Relaxed structures: Fm-3m TiC(100) on Fm-3m CdO(100)

5 cells of TiC(100) on 4 of CdO(100), with [031] along [011]; the film is strained by −2.7% and −2.7% in the plane and +1.5% along its normal. The learned potential PET-MAD placed the film on the substrate, for up to three pairs of terminations. DFT then relaxed up to 6 Å on each side of the interface, with the rest of the substrate held and the rest of the film rigid, and the same atoms of each slab alone.

The interface (30 C, 40 Cd, 40 O and 30 Ti atoms), relaxed in r2SCAN+rVV10:
140
Lattice="6.6548 0 0 0 6.6548 0 0 0 48" pbc="T T F"
Cd 1.665 1.662 6.629
Cd 4.992 1.662 6.629
O 0 3.326 6.622
O 3.327 3.326 6.622
Cd 1.665 4.989 6.629
Cd 4.992 4.989 6.629
O 0 6.654 6.622
O 3.327 6.654 6.622
O 1.66 1.662 8.965
O 4.987 1.662 8.965
Cd 3.325 3.325 8.953
Cd 6.652 3.325 8.953
O 1.66 4.989 8.965
O 4.987 4.989 8.965
Cd 3.325 6.653 8.953
Cd 6.652 6.653 8.953
O 0 0 11.293
O 3.327 0 11.293
Cd 1.664 1.664 11.293
Cd 4.991 1.664 11.293
O 0 3.327 11.293
O 3.327 3.327 11.293
Cd 1.664 4.991 11.293
Cd 4.991 4.991 11.293
Cd 0 0 13.646
Cd 3.327 0 13.646
O 1.664 1.664 13.646
O 4.991 1.664 13.646
Cd 0 3.327 13.646
Cd 3.327 3.327 13.646
O 1.664 4.991 13.646
O 4.991 4.991 13.646
O 0 0 15.999
O 3.327 0 15.999
Cd 1.664 1.664 15.999
Cd 4.991 1.664 15.999
O 0 3.327 15.999
O 3.327 3.327 15.999
Cd 1.664 4.991 15.999
Cd 4.991 4.991 15.999
Cd 0 0 18.352
Cd 3.327 0 18.352
O 1.664 1.664 18.352
O 4.991 1.664 18.352
Cd 0 3.327 18.352
Cd 3.327 3.327 18.352
O 1.664 4.991 18.352
O 4.991 4.991 18.352
O 0 0 20.705
O 3.327 0 20.705
Cd 1.664 1.664 20.705
Cd 4.991 1.664 20.705
O 0 3.327 20.705
O 3.327 3.327 20.705
Cd 1.664 4.991 20.705
Cd 4.991 4.991 20.705
Cd 0 0 23.057
Cd 3.327 0 23.057
O 1.664 1.664 23.057
O 4.991 1.664 23.057
Cd 0 3.327 23.057
Cd 3.327 3.327 23.057
O 1.664 4.991 23.057
O 4.991 4.991 23.057
Cd 1.673 1.655 25.346
Cd 4.98 1.672 25.347
O 0.02 3.399 25.414
O 3.324 3.38 25.444
Cd 1.674 4.991 25.392
Cd 4.976 4.989 25.387
O 3.324 6.604 25.433
O 6.63 6.577 25.405
O 1.552 1.439 27.558
O 5.074 1.86 27.559
Cd 6.513 0.036 27.711
Cd 0.146 3.239 27.72
Cd 3.167 0.036 27.81
Cd 3.517 3.349 27.821
O 1.762 4.662 28.117
O 4.856 5.329 28.11
Ti 1.918 4.374 30.225
Ti 4.669 5.649 30.261
C 5.308 1.006 30.422
C 1.275 2.359 30.413
C 3.949 3.646 30.35
C 6.622 5.012 30.418
C 2.638 6.374 30.35
Ti 3.292 1.682 30.537
Ti 0.645 0.377 30.572
Ti 5.94 2.99 30.572
C 0.634 0.346 32.623
C 3.292 1.683 32.607
C 5.952 3.019 32.622
Ti 3.94 3.702 32.621
C 1.969 4.353 32.604
Ti 6.621 5.01 32.631
C 4.615 5.666 32.599
Ti 2.643 6.317 32.622
Ti 5.282 0.998 32.66
Ti 1.303 2.369 32.659
Ti 0.634 0.35 34.818
C 5.287 1.017 34.799
Ti 3.292 1.682 34.816
C 1.297 2.348 34.799
Ti 5.95 3.015 34.818
C 3.958 3.679 34.799
Ti 1.961 4.348 34.81
C 6.619 5.01 34.802
Ti 4.623 5.672 34.81
C 2.626 6.341 34.799
C 0.631 0.351 37.004
Ti 5.287 1.018 36.99
C 3.293 1.682 37.004
Ti 1.294 2.349 36.99
C 5.955 3.013 37.004
Ti 3.956 3.68 36.99
C 1.962 4.344 37.004
Ti 6.618 5.011 36.99
C 4.624 5.675 37.004
Ti 2.626 6.342 36.99
Ti 0.631 0.353 39.16
C 5.288 1.016 39.182
Ti 3.293 1.684 39.16
C 1.295 2.347 39.182
Ti 5.954 3.014 39.16
C 3.957 3.678 39.182
Ti 1.962 4.345 39.16
C 6.619 5.009 39.182
Ti 4.623 5.676 39.16
C 2.626 6.34 39.182
Ti 5.289 1.017 41.281
Ti 1.296 2.348 41.281
Ti 3.958 3.679 41.281
Ti 6.619 5.01 41.281
Ti 2.627 6.341 41.281
C 0.631 0.352 41.394
C 3.292 1.683 41.394
C 5.954 3.014 41.394
C 1.961 4.345 41.394
C 4.623 5.676 41.394

The strained slab of Fm-3m TiC(100) alone (30 C and 30 Ti atoms), relaxed in r2SCAN+rVV10:
60
Lattice="6.6548 0 0 0 6.6548 0 0 0 24" pbc="T T F"
C 5.286 1.015 6.49
C 1.293 2.346 6.491
C 3.955 3.677 6.491
C 6.617 5.008 6.491
C 2.624 6.339 6.491
Ti 0.628 0.349 6.603
Ti 3.29 1.68 6.603
Ti 5.952 3.011 6.603
Ti 1.959 4.342 6.603
Ti 4.621 5.673 6.603
C 0.628 0.349 8.707
Ti 5.286 1.015 8.746
C 3.29 1.68 8.707
Ti 1.293 2.346 8.746
C 5.952 3.011 8.707
Ti 3.955 3.677 8.746
C 1.959 4.342 8.707
Ti 6.617 5.008 8.746
C 4.621 5.673 8.707
Ti 2.624 6.339 8.746
Ti 0.628 0.349 10.914
C 5.286 1.015 10.896
Ti 3.29 1.68 10.914
C 1.293 2.346 10.896
Ti 5.952 3.011 10.914
C 3.955 3.677 10.896
Ti 1.959 4.342 10.914
C 6.617 5.008 10.896
Ti 4.621 5.673 10.914
C 2.624 6.339 10.896
C 0.629 0.349 13.101
Ti 5.285 1.015 13.087
C 3.291 1.68 13.101
Ti 1.292 2.346 13.087
C 5.953 3.01 13.101
Ti 3.954 3.677 13.087
C 1.96 4.341 13.101
Ti 6.616 5.008 13.087
C 4.622 5.672 13.101
Ti 2.623 6.339 13.087
Ti 0.628 0.35 15.257
C 5.286 1.014 15.279
Ti 3.29 1.681 15.257
C 1.293 2.345 15.279
Ti 5.952 3.012 15.257
C 3.955 3.676 15.279
Ti 1.959 4.343 15.257
C 6.617 5.007 15.279
Ti 4.621 5.674 15.257
C 2.624 6.338 15.279
Ti 5.286 1.014 17.378
Ti 1.293 2.345 17.378
Ti 3.955 3.676 17.378
Ti 6.617 5.007 17.378
Ti 2.624 6.338 17.378
C 0.628 0.349 17.491
C 3.29 1.68 17.491
C 5.952 3.011 17.491
C 1.959 4.342 17.491
C 4.621 5.673 17.491
